Relaxed surfaces of La4Bi2O3 (P42/nnm)

Miller indices refer to the conventional cell with roughly a = 5.8 Å, c = 13.7 Å. A slab's termination, or an adsorbate's site, needn't be the most stable one. Unless it was free, the lattice is the bulk crystal's, which may come from another functional.

A (113) slab (16 Bi, 32 La and 24 O atoms, net moment 5.9 μB), relaxed in r2SCAN+rVV10:
72
Lattice="8.1625 0 0 4.0813 18.1868 0 0 0 26.2025" pbc="T T F"
O 6.216 16.807 7.947
O 10.109 16.807 7.947
O 4.081 8.016 7.986
Bi 2.228 2.769 8.327
Bi 5.935 2.769 8.327
Bi 8.163 11.711 8.424
La 4.081 5.762 8.456
Bi 4.081 11.816 8.514
La 8.163 17.911 8.549
La 8.163 5.346 8.57
La 6.088 14.585 8.632
La 10.237 14.585 8.632
La 4.081 17.727 8.572
La 2.214 8.925 8.91
La 5.949 8.925 8.91
O 1.927 6.573 9.152
O 6.235 6.573 9.152
O 4.081 15.531 9.32
O 8.163 5.05 10.787
O 6.134 14.172 10.921
O 10.191 14.172 10.921
La 8.163 2.714 11.336
La 4.081 2.657 11.459
Bi 6.099 18.001 11.487
Bi 10.226 18.001 11.487
Bi 4.081 8.85 11.633
Bi 8.163 8.89 11.632
La 6.194 11.836 11.579
La 10.131 11.836 11.579
La 1.959 5.954 11.706
La 6.204 5.954 11.706
La 4.081 15.152 11.703
La 8.163 15.038 11.869
O 2.02 3.644 12.293
O 6.143 3.644 12.293
O 8.163 12.738 12.428
O 4.081 2.178 13.775
O 6.101 11.273 13.91
O 10.224 11.273 13.91
La 8.163 18.065 14.334
La 2.123 8.962 14.496
La 6.04 8.962 14.496
La 4.081 17.951 14.5
La 2.113 3.08 14.623
La 6.049 3.08 14.623
Bi 4.081 6.026 14.57
Bi 8.163 6.067 14.57
La 8.163 12.259 14.743
Bi 6.099 15.102 14.716
Bi 10.226 15.102 14.716
La 4.081 12.202 14.867
O 2.052 0.744 15.282
O 6.11 0.744 15.282
O 4.081 9.866 15.416
O 4.081 17.572 16.883
O 2.154 8.343 17.051
O 6.009 8.343 17.051
La 1.867 5.991 17.293
La 6.295 5.991 17.293
La 2.007 0.331 17.57
La 6.156 0.331 17.57
La 4.081 9.57 17.633
La 4.081 15.376 17.63
Bi 8.163 3.1 17.689
La 8.163 9.154 17.746
La 8.163 15.192 17.654
Bi 4.081 3.205 17.779
Bi 6.309 12.147 17.875
Bi 10.016 12.147 17.875
O 8.163 6.9 18.216
O 6.216 16.296 18.256
O 10.109 16.296 18.256

A (112) slab (12 Bi, 24 La and 18 O atoms, net moment 4 μB), relaxed in r2SCAN+rVV10:
54
Lattice="8.1625 0 0 0 15.7314 0 0 0 26.1067" pbc="T T F"
O 6.23 12.186 8.011
O 1.988 12.323 7.957
Bi 6.143 0.296 8.171
La 4.133 13.258 8.448
La 8.127 13.346 8.418
La 2.084 10.247 9.122
La 6.081 10.172 9.156
Bi 0.019 7.534 9.488
O 4.084 3.915 9.623
Bi 4.055 7.643 9.628
O 4.08 11.329 9.652
La 2.197 4.961 10.325
La 5.954 4.96 10.303
La 4.123 1.765 10.395
La 8.117 1.424 10.643
O 1.914 2.692 10.987
Bi 2.094 14.452 11.073
O 6.17 2.714 11.167
Bi 6.09 14.317 11.259
O 2.022 10.428 11.454
O 6.13 10.428 11.476
La 4.071 11.528 12.015
La 0.004 11.483 12.155
La 6.206 8.229 12.5
La 1.947 8.259 12.532
O 0 1.526 12.932
Bi 0.007 5.446 13.053
Bi 4.077 5.446 13.053
O 0 9.365 13.175
La 1.947 2.632 13.575
La 6.206 2.662 13.606
La 0.004 15.14 13.951
La 4.071 15.094 14.092
O 6.13 0.463 14.63
O 2.022 0.463 14.652
Bi 6.09 12.306 14.847
O 6.17 8.177 14.939
Bi 2.094 12.171 15.034
O 1.914 8.2 15.12
La 8.117 9.468 15.463
La 4.123 9.127 15.712
La 2.197 5.931 15.781
La 5.954 5.931 15.804
Bi 4.055 3.248 16.478
O 4.084 6.976 16.484
O 4.08 15.294 16.455
Bi 0.019 3.358 16.618
La 2.084 0.644 16.985
La 6.081 0.719 16.951
La 8.127 13.276 17.688
La 4.133 13.365 17.659
Bi 6.143 10.595 17.936
O 1.988 14.299 18.149
O 6.23 14.437 18.096

A (100) slab (16 Bi, 32 La and 24 O atoms, net moment 1.5 μB), relaxed in r2SCAN+rVV10 with the first 30 atoms held:
72
Lattice="11.5435 0 0 0 13.4481 0 0 0 27.1835" pbc="T T F"
Bi 4.329 3.362 12.149
Bi 10.101 3.362 12.149
La 1.39 5.457 12.095
La 7.161 5.457 12.095
La 4.382 7.991 12.095
La 10.154 7.991 12.095
Bi 1.443 10.086 12.149
Bi 7.215 10.086 12.149
La 1.496 1.267 12.202
La 7.268 1.267 12.202
La 4.275 12.181 12.202
La 10.047 12.181 12.202
O 0 0 13.592
O 2.886 0 13.592
O 5.772 0 13.592
O 8.658 0 13.592
O 0 6.724 13.592
O 5.772 6.724 13.592
La 4.275 1.267 14.981
La 10.047 1.267 14.981
Bi 1.443 3.362 15.035
Bi 7.215 3.362 15.035
Bi 4.329 10.086 15.035
Bi 10.101 10.086 15.035
La 1.496 12.181 14.981
La 7.268 12.181 14.981
La 4.382 5.457 15.088
La 10.154 5.457 15.088
La 1.39 7.991 15.088
La 7.161 7.991 15.088
O 5.772 6.724 8.01
Bi 1.414 3.357 8.935
Bi 10.129 10.091 8.935
Bi 7.225 3.234 9.041
Bi 4.318 10.214 9.041
La 4.498 5.487 9.184
La 7.045 7.961 9.184
La 10.115 1.401 9.53
La 10.065 5.282 9.506
La 1.478 8.166 9.506
La 1.429 12.047 9.53
La 4.352 1.446 9.562
La 7.191 12.002 9.562
O 0 0 10.643
O 0 6.724 10.6
O 2.877 0.019 10.656
O 5.772 0 10.655
O 5.772 6.724 10.734
O 8.676 6.662 10.653
O 2.867 6.786 10.653
O 8.667 13.429 10.656
O 0 6.724 16.444
O 2.898 0.028 16.495
O 5.772 6.724 16.542
O 8.66 6.653 16.504
O 2.884 6.795 16.504
O 8.645 13.42 16.495
La 7.238 5.322 17.656
La 4.305 8.127 17.656
Bi 10.46 3.11 17.901
Bi 1.084 10.338 17.901
La 7.498 1.446 18.024
La 1.307 5.512 17.984
La 10.237 7.936 17.984
La 4.046 12.002 18.024
La 2.081 1.456 18.196
La 9.463 11.992 18.196
Bi 4.496 3.643 18.26
Bi 7.048 9.805 18.26
O 0 6.724 19.164
O 8.387 0.011 19.282
O 3.157 13.437 19.282

A (211) slab (20 Bi, 40 La and 30 O atoms, net moment 4.7 μB), relaxed in r2SCAN+rVV10 with the first 30 atoms held:
90
Lattice="12.9061 0 0 -5.1624 13.6936 0 0 0 28.3147" pbc="T T F"
La 3.155 3.064 11.994
La 0.621 9.929 12.088
La 7.027 7.423 12.471
La 9.656 0.594 12.565
O 11.615 1.946 12.89
Bi 0.645 5.37 12.89
O 2.581 8.793 12.89
Bi -1.936 12.216 12.89
La 4.541 10.145 13.215
La 7.17 3.316 13.308
La 0.669 0.81 13.692
La -1.864 7.675 13.786
O 2.581 2.189 14.157
O 9.034 2.189 14.157
Bi 4.517 5.613 14.157
O 0 9.036 14.157
O 6.453 9.036 14.157
Bi 1.936 12.46 14.157
La 10.899 3.551 14.529
La 8.365 10.415 14.623
La 1.864 7.909 15.006
La 4.493 1.081 15.1
O 6.453 2.433 15.425
Bi 8.389 5.856 15.425
O -2.581 9.28 15.425
Bi 5.808 12.703 15.425
La -0.621 10.632 15.75
La 2.007 3.803 15.843
La 8.413 1.297 16.227
La 5.879 8.162 16.321
Bi 8.425 11.027 7.691
La 4.446 2.695 8.459
La 2.012 9.569 8.462
Bi -0.776 11.536 8.745
La 6.255 13.192 8.724
La 8.544 6.837 8.856
O 6.332 1.584 8.961
Bi 1.76 4.648 9.029
O 3.85 8.516 9.029
O -2.475 7.8 9.143
O -0.036 0.976 9.233
La 8.177 2.603 9.611
La 5.827 9.495 9.591
La -3.213 13.689 10.01
Bi 5.915 5.003 10.127
La -0.596 6.932 10.107
Bi 3.391 11.964 10.112
O 3.847 1.51 10.25
O 1.266 8.437 10.23
O 7.805 8.278 10.341
La -3.063 9.698 10.541
La -0.49 2.743 10.719
La 5.802 0.227 10.866
La 3.234 7.275 11.056
Bi 9.776 5.021 11.403
O 1.338 1.647 11.623
O 7.703 1.689 11.568
O 5.186 8.561 11.591
O -1.3 8.559 11.659
Bi 7.177 11.927 11.667
Bi -0.683 6.089 16.614
O 10.316 2.714 16.674
O 1.32 9.569 16.675
O 7.696 9.557 16.691
O 3.843 2.654 16.75
Bi -3.413 13.046 16.87
La 5.822 3.949 17.25
La 3.155 11.016 17.437
La 9.535 8.367 17.56
La 12.061 1.696 17.802
O 5.15 9.744 18.042
O 7.776 2.788 18.089
Bi 3.254 6.222 18.15
O 1.221 2.974 18.226
La 9.577 4.381 18.256
La 7.068 11.176 18.252
Bi 0.231 12.886 18.299
La 0.85 8.505 18.649
La 3.219 1.807 18.732
O 8.977 10.227 19.125
O 11.471 3.504 19.202
O 5.211 2.691 19.279
O 2.648 9.678 19.315
La 0.307 4.787 19.404
Bi 7.1 6.579 19.368
Bi 4.675 13.398 19.456
La 7.047 1.569 19.81
La 4.513 8.65 19.886
La -2.083 10.837 19.868
Bi -1.681 7.578 20.518
